Relaxed crystal structures

Fe4GaAl6 (I4mm), relaxed in r2SCAN:
{"group": "I4mm", "cell": {"a": 2.745, "c": 39.663}, "sites": [["Al", "2a", 0, 0, 0], ["Fe", "2a", 0, 0, 0.5422], ["Fe", "2a", 0, 0, 0.4578], ["Al", "2a", 0, 0, 0.0842], ["Al", "2a", 0, 0, 0.9158], ["Fe", "2a", 0, 0, 0.6267], ["Fe", "2a", 0, 0, 0.3732], ["Al", "2a", 0, 0, 0.1685], ["Al", "2a", 0, 0, 0.8317], ["Al", "2a", 0, 0, 0.7214], ["Ga", "2a", 0, 0, 0.2769]]}

Fe4GaAl6 (I4mm), no spin, relaxed in r2SCAN:
{"group": "I4mm", "cell": {"a": 2.856, "c": 34.69}, "sites": [["Al", "2a", 0, 0, 0], ["Fe", "2a", 0, 0, 0.5407], ["Fe", "2a", 0, 0, 0.4593], ["Al", "2a", 0, 0, 0.0817], ["Al", "2a", 0, 0, 0.9184], ["Fe", "2a", 0, 0, 0.6231], ["Fe", "2a", 0, 0, 0.3768], ["Al", "2a", 0, 0, 0.1609], ["Al", "2a", 0, 0, 0.8394], ["Al", "2a", 0, 0, 0.7185], ["Ga", "2a", 0, 0, 0.2792]]}

Fe2GaAlB2 (Pmm2), relaxed in r2SCAN:
{"group": "Pmm2", "cell": {"a": 2.833, "b": 2.84, "c": 7.996}, "sites": [["Fe", "1a", 0, 0, 0], ["Fe", "1c", 0.5, 0, 0.2835], ["Ga", "1b", 0, 0.5, 0.4999], ["Al", "1d", 0.5, 0.5, 0.7935], ["B", "1b", 0, 0.5, 0.2042], ["B", "1d", 0.5, 0.5, 0.0827]]}

Fe5Co2Ga (P4/mmm), relaxed in r2SCAN:
{"group": "P4/mmm", "cell": {"a": 2.92, "c": 11.048}, "sites": [["Ga", "1a", 0, 0, 0], ["Fe", "2h", 0.5, 0.5, 0.1276], ["Fe", "2g", 0, 0, 0.2508], ["Co", "2h", 0.5, 0.5, 0.376], ["Fe", "1b", 0, 0, 0.5]]}

Fe7Co4Ga (P4/mmm), relaxed in r2SCAN:
{"group": "P4/mmm", "cell": {"a": 2.851, "c": 17.23}, "sites": [["Ga", "1a", 0, 0, 0], ["Fe", "2h", 0.5, 0.5, 0.0894], ["Fe", "2g", 0, 0, 0.172], ["Co", "2h", 0.5, 0.5, 0.255], ["Fe", "2g", 0, 0, 0.3357], ["Co", "2h", 0.5, 0.5, 0.4182], ["Fe", "1b", 0, 0, 0.5]]}

Fe8CuGa (P4/mmm), relaxed in r2SCAN:
{"group": "P4/mmm", "cell": {"a": 4.107, "c": 14.186}, "sites": [["Cu", "2f", 0, 0.5, 0], ["Fe", "2g", 0, 0, 0.1018], ["Fe", "2h", 0.5, 0.5, 0.101], ["Fe", "4i", 0, 0.5, 0.1967], ["Ga", "2g", 0, 0, 0.3], ["Fe", "2h", 0.5, 0.5, 0.2998], ["Fe", "4i", 0, 0.5, 0.4026], ["Fe", "1b", 0, 0, 0.5], ["Fe", "1d", 0.5, 0.5, 0.5]]}

Fe6Co4AuGa (P4/mmm), relaxed in r2SCAN:
{"group": "P4/mmm", "cell": {"a": 4.006, "c": 18.24}, "sites": [["Au", "1a", 0, 0, 0], ["Au", "1c", 0.5, 0.5, 0], ["Fe", "4i", 0, 0.5, 0.1027], ["Fe", "2g", 0, 0, 0.1888], ["Fe", "2h", 0.5, 0.5, 0.1865], ["Co", "4i", 0, 0.5, 0.2626], ["Ga", "2g", 0, 0, 0.344], ["Fe", "2h", 0.5, 0.5, 0.3434], ["Co", "4i", 0, 0.5, 0.4238], ["Fe", "1b", 0, 0, 0.5], ["Fe", "1d", 0.5, 0.5, 0.5]]}

Fe15Co12Cu2Ga3 (P4/mmm), relaxed in r2SCAN:
{"group": "P4/mmm", "cell": {"a": 4.013, "c": 23.048}, "sites": [["Cu", "1a", 0, 0, 0], ["Cu", "1c", 0.5, 0.5, 0], ["Fe", "4i", 0, 0.5, 0.0647], ["Fe", "2g", 0, 0, 0.1303], ["Fe", "2h", 0.5, 0.5, 0.129], ["Co", "4i", 0, 0.5, 0.1893], ["Ga", "2g", 0, 0, 0.2532], ["Fe", "2h", 0.5, 0.5, 0.2526], ["Co", "4i", 0, 0.5, 0.3163], ["Fe", "2g", 0, 0, 0.3765], ["Fe", "2h", 0.5, 0.5, 0.3764], ["Co", "4i", 0, 0.5, 0.4366], ["Ga", "1b", 0, 0, 0.5], ["Fe", "1d", 0.5, 0.5, 0.5]]}

Fe15Co12Cu2Ga3 (P-4m2), relaxed in r2SCAN:
{"group": "P-4m2", "cell": {"a": 4.028, "c": 23.07}, "sites": [["Cu", "1a", 0, 0, 0], ["Cu", "1b", 0.5, 0.5, 0], ["Ga", "2g", 0, 0.5, 0.0636], ["Fe", "2g", 0, 0.5, 0.9319], ["Co", "2e", 0, 0, 0.1283], ["Co", "2f", 0.5, 0.5, 0.1282], ["Fe", "2g", 0, 0.5, 0.1881], ["Fe", "2g", 0, 0.5, 0.8102], ["Co", "2e", 0, 0, 0.2504], ["Co", "2f", 0.5, 0.5, 0.2502], ["Fe", "2g", 0, 0.5, 0.3114], ["Fe", "2g", 0, 0.5, 0.6884], ["Co", "2e", 0, 0, 0.3733], ["Co", "2f", 0.5, 0.5, 0.3727], ["Fe", "2g", 0, 0.5, 0.4333], ["Fe", "2g", 0, 0.5, 0.5667], ["Ga", "1d", 0, 0, 0.5], ["Fe", "1c", 0.5, 0.5, 0.5]]}

Fe15Co12Cu2Ga3 (R-3m), relaxed in r2SCAN:
{"group": "R-3m", "cell": {"a": 8.11, "c": 19.824}, "sites": [["Ga", "3a", 0, 0, 0], ["Fe", "9e", 0.5, 0, 0], ["Fe", "3b", 0, 0, 0.5], ["Fe", "9d", 0.5, 0, 0.5], ["Fe", "6c", 0, 0, 0.2475], ["Fe", "18h", 0.5015, 0.4985, 0.2494], ["Cu", "6c", 0, 0, 0.1235], ["Co", "18h", 0.4996, 0.5004, 0.1251], ["Ga", "6c", 0, 0, 0.3748], ["Co", "18h", 0.497, 0.503, 0.3754]]}
